Relaxed structures from a DFT study of one added water molecule (whole or as two hydroxyls) in amorphous In-Ga-Zn oxide (In:Ga:Zn = 4:2:3)

They can include metastable forms and reference structures, such as a clean host or a free molecule. Learned potentials proposed many of the starting structures, and made any amorphous part.

A periodic cell (Ga16H2In32O97Zn24), relaxed in r2SCAN:
171
Lattice="12.9624 0 0 0 12.9624 0 0 0 12.9624" pbc="T T T"
Ga 0.851 9.068 0.049
Zn 4.845 4.196 0.153
In 1.147 5.646 0.305
O 2.397 10.052 0.313
Zn 2.631 1.589 0.693
Zn 5.059 11.61 0.713
O 9.505 12.299 0.666
Zn 1.634 11.841 0.765
O 12.692 11.937 0.828
O 9.728 5.114 0.941
Ga 9.592 1.13 0.994
In 6.257 1.69 1.135
O 7.636 7.537 1.079
O 12.939 4.086 1.172
O 12.466 9.016 1.246
In 9.773 7.31 1.29
O 3.201 12.729 1.32
O 6.335 3.722 1.35
Zn 5.967 6.64 1.426
O 4.087 7.29 1.381
In 7.476 9.586 1.354
In 10.999 10.728 1.359
O 11.238 1.697 1.476
O 0.976 1.737 1.742
Zn 3.477 9.151 1.773
O 5.272 9.963 1.841
Zn 11.279 4.798 1.93
O 5.83 12.806 2.034
O 9.565 9.349 2.068
O 1.249 6.385 2.193
O 8.235 1.328 2.261
In 12.534 0.263 2.577
O 11.242 6.725 2.644
Ga 0.375 3.129 2.971
O 4.128 4.42 3.031
In 3.149 6.311 3.009
In 0.098 7.958 3.008
Zn 7.547 12.564 2.998
Ga 5.987 4.116 3.117
O 10.99 11.924 3.14
In 4.021 0.096 3.204
O 6.408 5.941 3.185
O 2.145 8.869 3.16
O 7.57 10.666 3.222
O 5.075 2.016 3.519
O 11.788 4.095 3.659
O 1.71 3.877 4.015
Zn 9.15 9.681 4.029
In 5.683 10.175 4.027
Zn 8.521 1.932 4.079
Ga 3.406 3.011 4.081
O 0.753 11.891 4.14
O 2.667 1.278 4.173
O 12.736 1.675 4.189
O 3.891 11.27 4.332
O 7.15 3.419 4.397
Zn 11.178 5.909 4.404
O 12.077 9.169 4.392
Zn 1.983 10.377 4.363
O 5.183 8.207 4.545
Ga 6.656 7.091 4.558
O 8.236 8.047 4.659
O 7.428 0.43 4.834
In 11.791 11.174 4.928
O 2.853 6.386 5.025
O 12.896 6.611 5.036
Zn 11.428 2.83 5.096
In 1.219 0.554 5.484
In 5.834 1.737 5.553
O 9.624 2.387 5.575
In 1.255 5.146 5.614
O 9.712 10.814 5.582
O 9.847 5.584 5.717
O 4.132 3.177 5.846
O 6.352 10.884 5.903
Zn 8.036 11.874 5.946
H 11.496 0.714 5.97
In 8.146 4.294 5.987
In 3.57 8.055 5.974
O 1.805 9.285 6.096
O 6.942 6.133 6.172
In 12.86 8.338 6.223
O 12.094 0.021 6.28
H 3.425 2.776 6.396
Zn 4.22 11.444 6.36
O 12.524 3.776 6.537
In 8.905 7.369 6.553
O 4.859 0.331 6.834
O 2.316 12.128 6.842
O 12.377 10.358 6.937
O 1.892 1.875 7.021
O 6.991 2.679 7.078
O 10.879 7.892 7.076
Zn 10.962 4.679 7.232
O 4.266 9.625 7.196
In 10.366 9.963 7.548
O 1.848 4.733 7.576
O 4.333 6.775 7.559
O 8.377 9.25 7.591
Zn 6.372 9.854 7.551
In 8.962 1.889 7.706
Ga 0.856 3.171 7.814
O 9.219 3.995 7.774
O 8.011 12.867 7.833
Zn 3.209 0.689 7.903
In 1.279 10.683 7.903
Ga 6.279 6.451 7.967
O 0.304 7.753 8.292
Zn 11.8 12.869 8.257
Zn 6.008 12.826 8.381
O 10.781 1.517 8.524
O 8.214 6.572 8.485
O 5.768 4.797 8.746
In 3.576 5.157 8.683
O 6.181 8.183 8.705
Ga 6.403 3.072 8.842
O 10.477 11.576 8.777
Ga 11.521 7.334 8.855
O 11.062 5.53 8.976
In 4.14 8.547 9.053
O 5.806 11.055 9.09
Ga 8.82 12.043 9.287
O 0.291 12.141 9.3
O 5.608 1.521 9.365
O 0.349 2.606 9.45
Zn 9 5.016 9.419
O 2.26 9.656 9.494
In 8.283 8.461 9.606
O 10.439 8.722 9.582
O 8.043 2.687 9.722
O 3.163 0.332 9.797
O 3.393 3.534 9.928
O 3.135 6.835 10.044
Zn 11.419 2.252 10.121
In 1.19 7.782 10.218
O 8.281 10.616 10.322
In 1.243 0.883 10.356
Zn 12.025 5.169 10.661
O 12.2 7.16 10.737
O 8.981 0.076 10.853
In 6.205 10.265 11.029
In 4.671 0.99 11.153
Ga 8.045 1.626 11.207
O 4.352 9.071 11.189
In 2.984 10.79 11.195
Ga 2.278 3.848 11.28
O 0.844 4.998 11.291
O 8.541 5.175 11.262
O 7.134 8.342 11.283
O 12.184 0.884 11.39
Ga 11.15 8.752 11.37
O 0.004 9.575 11.401
In 12.4 11.71 11.418
O 11.186 3.622 11.556
O 1.532 12.166 11.745
O 4.72 11.827 11.792
O 1.628 2.259 12.032
Zn 7.524 6.653 12.044
O 10.651 10.604 12.021
Ga 8.928 11.494 12.02
O 6.583 1.073 12.118
In 3.905 7.057 12.107
O 9.945 7.821 12.311
Ga 9.538 4.146 12.386
O 1.719 7.544 12.359
O 5.664 5.948 12.513
O 8.978 2.368 12.65
O 3.082 4.918 12.676
O 7.271 10.925 12.786
O 4.336 2.193 12.948
In 12.584 2.345 12.926

A periodic cell (Ga16H2In32O97Zn24), relaxed in HSE06:
171
Lattice="12.9624 0 0 0 12.9624 0 0 0 12.9624" pbc="T T T"
Ga 0.853 9.057 0.047
Zn 4.842 4.186 0.131
In 1.155 5.64 0.312
O 2.402 10.037 0.305
Zn 2.628 1.583 0.681
Zn 5.027 11.615 0.728
O 9.517 12.296 0.652
Zn 1.642 11.822 0.761
O 12.698 11.934 0.831
O 9.734 5.121 0.937
Ga 9.591 1.124 0.986
In 6.276 1.687 1.102
O 7.635 7.561 1.076
O 12.944 4.088 1.176
In 9.768 7.316 1.293
O 12.483 9.031 1.256
O 3.193 12.732 1.337
O 6.301 3.703 1.366
Zn 5.968 6.657 1.426
O 4.075 7.274 1.39
In 7.478 9.602 1.361
In 11.004 10.728 1.354
O 11.239 1.686 1.458
O 0.966 1.739 1.741
Zn 3.478 9.136 1.782
Zn 11.287 4.814 1.928
O 5.27 9.967 1.851
O 5.814 12.837 2.022
O 9.563 9.36 2.063
O 8.236 1.323 2.25
O 1.256 6.396 2.187
In 12.527 0.269 2.569
O 11.239 6.739 2.644
Ga 0.37 3.123 2.978
In 3.145 6.284 3.007
In 0.105 7.966 3.003
Zn 7.512 12.577 3.008
Ga 5.981 4.12 3.129
O 4.123 4.408 3.068
O 11.019 11.907 3.132
In 4.018 0.109 3.212
O 6.39 5.948 3.187
O 2.13 8.888 3.152
O 7.551 10.67 3.22
O 5.065 2.002 3.582
O 11.785 4.092 3.655
O 1.702 3.871 4.029
Zn 9.131 9.681 4.028
In 5.679 10.175 4.036
Zn 8.498 1.941 4.081
Ga 3.401 3.001 4.116
O 0.752 11.894 4.149
O 2.652 1.275 4.169
O 12.727 1.667 4.182
O 3.906 11.285 4.329
O 7.157 3.439 4.396
Zn 11.191 5.908 4.405
O 12.117 9.166 4.402
Zn 1.98 10.375 4.375
Ga 6.657 7.088 4.565
O 5.197 8.218 4.569
O 8.238 8.036 4.669
O 7.418 0.437 4.838
In 11.804 11.163 4.92
O 2.845 6.404 5.012
Zn 11.429 2.833 5.098
O 12.899 6.606 5.059
In 1.214 0.548 5.478
In 5.827 1.73 5.58
O 9.62 2.388 5.578
In 1.263 5.152 5.613
O 9.723 10.815 5.569
O 9.843 5.585 5.716
O 4.113 3.16 5.878
O 6.357 10.88 5.901
H 11.498 0.689 5.951
In 8.153 4.293 5.987
In 3.575 8.051 5.979
Zn 8.036 11.882 5.952
O 1.817 9.274 6.104
O 6.944 6.125 6.171
In 12.874 8.338 6.227
O 12.098 0.01 6.273
H 3.401 2.764 6.418
Zn 4.212 11.439 6.363
O 12.517 3.776 6.546
In 8.911 7.363 6.553
O 4.857 0.324 6.845
O 2.305 12.119 6.849
O 12.387 10.35 6.936
O 1.879 1.865 7.007
O 6.992 2.679 7.075
O 10.88 7.898 7.072
Zn 10.957 4.69 7.239
O 4.263 9.617 7.203
In 10.368 9.957 7.52
O 1.853 4.722 7.558
O 4.324 6.774 7.558
O 8.387 9.245 7.578
Zn 6.367 9.855 7.553
In 8.965 1.9 7.709
Ga 0.857 3.165 7.803
O 9.212 3.998 7.772
O 8.017 12.879 7.838
Zn 3.197 0.685 7.901
In 1.271 10.689 7.914
Ga 6.277 6.445 7.959
O 0.305 7.765 8.292
Zn 11.789 12.862 8.253
Zn 6.017 12.828 8.387
O 10.76 1.503 8.545
O 8.211 6.582 8.473
O 5.762 4.795 8.735
In 3.566 5.173 8.676
O 6.174 8.173 8.689
O 10.461 11.564 8.734
Ga 6.402 3.072 8.838
Ga 11.526 7.346 8.853
O 11.059 5.546 8.978
In 4.147 8.549 9.053
O 5.819 11.052 9.103
Ga 8.828 12.044 9.281
O 0.282 12.142 9.311
O 5.61 1.525 9.371
O 0.36 2.589 9.436
Zn 9.003 5.038 9.414
O 2.266 9.666 9.496
In 8.288 8.473 9.578
O 10.436 8.717 9.584
O 8.035 2.685 9.717
O 3.157 0.374 9.803
O 3.378 3.578 9.925
O 3.126 6.853 10.039
Zn 11.44 2.24 10.127
In 1.193 7.804 10.21
O 8.289 10.621 10.315
In 1.242 0.877 10.365
Zn 12.017 5.186 10.671
O 12.218 7.175 10.721
O 8.982 0.073 10.847
In 6.219 10.256 11.028
In 4.68 0.973 11.146
Ga 8.054 1.624 11.196
O 7.155 8.341 11.248
O 4.362 9.061 11.183
In 2.994 10.766 11.209
Ga 2.262 3.85 11.277
O 0.826 4.986 11.32
O 8.543 5.176 11.264
O 12.207 0.882 11.405
Ga 11.158 8.76 11.362
O 0.011 9.576 11.408
In 12.421 11.713 11.437
O 11.182 3.624 11.558
O 1.549 12.15 11.738
O 4.718 11.814 11.793
O 1.621 2.264 12.031
Zn 7.503 6.652 12.026
O 10.669 10.614 12.011
Ga 8.94 11.489 12.01
O 6.59 1.075 12.102
In 3.891 7.049 12.103
O 9.997 7.821 12.335
Ga 9.539 4.148 12.388
O 1.718 7.536 12.355
O 5.648 5.958 12.513
O 8.972 2.368 12.646
O 3.076 4.918 12.672
O 7.291 10.902 12.773
O 4.34 2.179 12.922
In 12.587 2.354 12.931

A periodic cell (Ga16H2In32O97Zn24), relaxed in r2SCAN:
171
Lattice="12.9624 0 0 0 12.9624 0 0 0 12.9624" pbc="T T T"
Ga 0.836 9.055 0.003
In 1.141 5.625 0.276
O 2.375 10.05 0.28
Zn 4.638 4.248 0.473
Zn 2.665 1.657 0.642
Zn 1.56 11.822 0.641
O 9.564 12.3 0.655
Zn 4.993 11.773 0.778
O 12.654 11.998 0.772
Ga 9.615 1.121 1.012
In 6.315 1.704 1.001
O 9.72 5.143 0.955
O 12.892 4.101 1.189
O 7.608 7.598 1.224
O 12.476 9.054 1.239
O 3.12 12.726 1.19
In 9.743 7.345 1.33
O 4.057 7.378 1.296
Zn 5.918 6.715 1.418
In 7.47 9.655 1.363
In 11.027 10.767 1.372
O 11.267 1.708 1.482
O 6.294 3.681 1.459
Zn 3.487 9.221 1.734
O 1.089 1.814 1.758
O 5.249 10.1 1.847
Zn 11.215 4.779 2.007
O 9.573 9.417 2.112
O 5.561 0.119 2.2
O 8.209 1.272 2.238
O 1.163 6.381 2.156
O 3.682 4.4 2.303
In 12.659 0.297 2.54
O 11.197 6.776 2.714
In 3.095 6.417 2.916
Ga 0.383 3.209 2.96
In 0.076 7.969 2.985
Zn 7.296 12.662 3.047
Ga 6.341 4.181 3.203
O 6.065 5.993 3.237
O 2.23 8.744 3.157
O 7.531 10.772 3.213
O 11.169 11.948 3.173
In 3.426 12.73 3.204
Ga 3.422 3.214 3.682
O 11.782 4.057 3.718
O 1.336 12.168 3.813
O 7.915 3.775 4.012
Zn 9.061 9.755 4.04
O 12.914 1.71 4.125
Zn 8.602 1.938 4.058
O 1.729 3.843 4.114
In 5.683 10.207 4.055
O 3.277 1.46 4.348
O 5.171 3.303 4.389
Zn 11.207 5.853 4.435
O 12.606 9.509 4.374
Zn 1.776 10.24 4.356
O 3.85 11.119 4.416
Ga 6.637 7.108 4.57
O 8.224 8.058 4.64
O 5.206 8.256 4.572
O 7.308 0.568 4.844
O 2.959 6.28 4.97
O 12.914 6.701 4.994
In 11.735 11.35 5.068
Zn 11.53 2.554 5.191
In 1.308 0.655 5.486
O 9.688 2.265 5.608
In 1.233 5.204 5.616
O 9.684 10.853 5.581
In 5.665 1.674 5.652
O 9.915 5.628 5.786
In 3.586 8.024 5.943
O 6.383 10.922 5.916
In 8.239 4.296 5.952
Zn 8.006 11.963 5.954
H 4.339 3.95 6.107
O 12.34 0.069 6.164
O 6.968 6.115 6.154
In 12.891 8.392 6.243
O 1.858 9.271 6.16
Zn 4.159 11.391 6.396
O 12.54 3.751 6.521
In 8.913 7.38 6.545
H 3.259 2.938 6.786
O 4.831 0.271 6.897
O 4.163 3.398 6.888
O 2.324 12.176 6.859
O 2.006 2.002 7
O 6.986 2.723 6.977
O 10.887 7.946 7.037
O 12.355 10.35 6.987
Zn 10.988 4.64 7.237
O 4.324 9.585 7.185
O 4.378 6.737 7.506
O 1.765 4.849 7.598
O 8.362 9.25 7.588
Zn 6.378 9.861 7.557
In 10.342 9.969 7.595
In 8.986 1.875 7.65
Ga 0.865 3.228 7.823
O 9.228 3.978 7.764
O 7.997 12.882 7.839
Zn 3.207 0.714 7.947
In 1.25 10.759 7.928
Ga 6.308 6.448 7.969
Zn 11.831 12.933 8.023
O 0.285 7.734 8.28
Zn 6.016 12.802 8.434
O 10.768 1.503 8.531
O 8.235 6.585 8.481
In 3.612 5.114 8.618
O 6.186 8.166 8.738
O 10.512 11.644 8.722
Ga 6.416 3.087 8.777
O 5.833 4.83 8.818
Ga 11.503 7.335 8.835
O 11.038 5.536 8.959
In 4.139 8.547 9.036
O 5.77 11.037 9.115
O 5.589 1.549 9.308
Ga 8.868 12.086 9.284
O 0.249 12.203 9.252
O 0.337 2.602 9.422
Zn 8.985 5.004 9.404
O 2.256 9.675 9.469
In 8.258 8.469 9.617
O 10.415 8.723 9.574
O 8.043 2.676 9.677
O 3.156 0.318 9.816
O 3.299 3.484 9.822
O 3.135 6.838 9.988
Zn 11.407 2.234 10.113
In 1.181 7.783 10.186
In 1.224 0.892 10.345
O 8.279 10.654 10.3
Zn 11.964 5.181 10.658
O 12.175 7.163 10.715
O 9.042 0.1 10.858
In 4.67 1.03 11.114
In 6.204 10.291 11.063
Ga 8.089 1.645 11.175
Ga 2.24 3.864 11.196
O 4.361 9.081 11.168
In 3.011 10.806 11.164
O 0.767 4.956 11.287
O 8.534 5.173 11.258
O 7.17 8.366 11.345
In 12.351 11.716 11.31
O 12.185 0.904 11.391
Ga 11.141 8.745 11.367
O 12.948 9.571 11.365
O 11.148 3.616 11.555
O 1.489 12.126 11.655
O 4.725 11.86 11.819
O 6.609 1.037 12.033
O 1.623 2.278 12.006
Zn 7.437 6.607 12.001
O 10.649 10.604 11.982
Ga 8.952 11.508 12.012
In 3.9 7.04 12.054
O 1.693 7.533 12.316
Ga 9.525 4.16 12.406
O 9.957 7.84 12.356
O 3.057 4.973 12.521
O 5.65 5.941 12.573
O 8.936 2.379 12.684
O 7.293 10.985 12.791
O 4.369 2.205 12.913
In 12.581 2.378 12.909

A periodic cell (Ga16H2In32O97Zn24), relaxed in HSE06:
171
Lattice="12.9624 0 0 0 12.9624 0 0 0 12.9624" pbc="T T T"
Ga 0.841 9.044 0.006
In 1.135 5.624 0.277
O 2.383 10.035 0.27
Zn 4.614 4.233 0.493
Zn 2.648 1.636 0.629
Zn 1.564 11.8 0.636
O 9.568 12.292 0.644
Zn 4.971 11.775 0.785
O 12.659 11.999 0.771
O 9.713 5.152 0.939
Ga 9.612 1.113 0.999
In 6.305 1.705 1.001
O 12.889 4.104 1.188
O 3.109 12.719 1.209
O 4.054 7.366 1.301
In 9.714 7.356 1.328
O 7.601 7.647 1.302
O 12.501 9.082 1.255
Zn 5.931 6.728 1.422
In 7.475 9.686 1.387
In 11.035 10.772 1.37
O 11.265 1.694 1.462
O 6.258 3.659 1.495
Zn 3.496 9.212 1.737
O 1.067 1.817 1.752
O 5.25 10.11 1.862
Zn 11.221 4.812 1.986
O 1.153 6.404 2.138
O 9.58 9.439 2.108
O 5.558 0.13 2.189
O 8.215 1.27 2.229
O 3.687 4.411 2.341
In 12.654 0.302 2.533
O 11.182 6.793 2.705
In 3.071 6.421 2.909
Ga 0.359 3.205 2.959
In 0.066 7.978 2.983
Zn 7.283 12.673 3.044
O 2.219 8.748 3.143
Ga 6.29 4.176 3.234
O 6.074 5.991 3.248
O 7.521 10.778 3.229
O 11.201 11.934 3.17
In 3.406 12.723 3.213
Ga 3.387 3.212 3.698
O 11.759 4.059 3.7
O 1.334 12.161 3.82
Zn 9.06 9.744 4.039
O 12.896 1.705 4.121
Zn 8.597 1.944 4.055
O 7.854 3.753 4.051
O 1.7 3.864 4.104
In 5.684 10.207 4.069
O 3.203 1.459 4.306
O 5.131 3.278 4.426
Zn 11.21 5.859 4.427
O 12.608 9.497 4.388
Zn 1.77 10.226 4.359
O 3.868 11.132 4.415
Ga 6.647 7.106 4.575
O 5.226 8.264 4.6
O 8.232 8.051 4.658
O 7.315 0.565 4.844
O 2.944 6.309 4.956
O 12.913 6.701 5.003
In 11.744 11.336 5.064
Zn 11.523 2.582 5.182
In 1.298 0.649 5.478
O 9.682 2.271 5.612
In 1.241 5.218 5.611
O 9.702 10.846 5.573
In 5.714 1.673 5.673
O 9.91 5.632 5.78
O 6.386 10.921 5.921
In 8.247 4.3 5.959
In 3.597 8.024 5.95
Zn 8.014 11.955 5.961
H 4.373 3.899 6.104
O 12.36 0.031 6.163
O 6.975 6.112 6.158
In 12.908 8.39 6.249
O 1.871 9.256 6.155
Zn 4.151 11.391 6.399
O 12.535 3.759 6.521
In 8.922 7.378 6.549
H 3.271 2.943 6.796
O 4.836 0.286 6.888
O 4.157 3.412 6.913
O 2.323 12.172 6.872
O 1.997 1.999 6.976
O 6.992 2.73 6.99
O 10.895 7.944 7.036
O 12.373 10.334 6.996
Zn 10.989 4.658 7.237
O 4.318 9.582 7.2
O 4.374 6.738 7.508
O 1.769 4.844 7.577
O 8.378 9.245 7.581
Zn 6.375 9.862 7.563
In 10.354 9.958 7.577
In 8.992 1.883 7.657
Ga 0.869 3.225 7.804
O 9.232 3.977 7.759
O 8 12.893 7.839
Zn 3.204 0.726 7.936
In 1.245 10.773 7.942
Ga 6.31 6.445 7.963
Zn 11.825 12.927 8.023
O 0.297 7.734 8.276
Zn 6.019 12.808 8.432
O 10.756 1.491 8.543
O 8.238 6.595 8.473
In 3.605 5.129 8.608
O 6.186 8.161 8.725
O 10.489 11.638 8.674
Ga 6.416 3.088 8.788
O 5.837 4.833 8.819
Ga 11.518 7.344 8.833
O 11.043 5.551 8.96
In 4.148 8.546 9.04
O 5.791 11.04 9.129
O 5.599 1.549 9.328
Ga 8.866 12.078 9.275
O 0.242 12.2 9.268
O 0.351 2.585 9.399
Zn 9.002 5.021 9.389
O 2.264 9.687 9.474
In 8.274 8.478 9.594
O 10.424 8.72 9.572
O 8.041 2.664 9.673
O 3.154 0.375 9.816
O 3.291 3.535 9.826
O 3.133 6.857 9.99
Zn 11.431 2.226 10.111
In 1.19 7.806 10.177
In 1.225 0.891 10.349
O 8.29 10.643 10.291
Zn 11.966 5.196 10.662
O 12.2 7.178 10.697
O 9.02 0.086 10.85
In 4.678 1.016 11.119
In 6.221 10.268 11.058
Ga 8.085 1.638 11.171
Ga 2.233 3.868 11.203
O 8.53 5.147 11.241
O 4.376 9.07 11.165
In 3.023 10.781 11.182
O 0.756 4.945 11.312
O 7.195 8.335 11.31
In 12.379 11.722 11.331
O 12.206 0.903 11.4
Ga 11.158 8.758 11.36
O 12.961 9.574 11.375
O 11.148 3.621 11.551
O 1.513 12.117 11.649
O 4.725 11.849 11.817
Zn 7.36 6.543 11.895
O 6.606 1.053 12.043
O 1.611 2.283 12.003
O 10.671 10.621 11.962
Ga 8.965 11.497 12
In 3.878 7.032 12.062
O 1.691 7.527 12.309
Ga 9.527 4.156 12.402
O 10.024 7.845 12.382
O 3.042 4.974 12.536
O 5.626 5.944 12.58
O 8.944 2.373 12.67
O 7.315 10.947 12.771
O 4.358 2.191 12.906
In 12.579 2.385 12.91
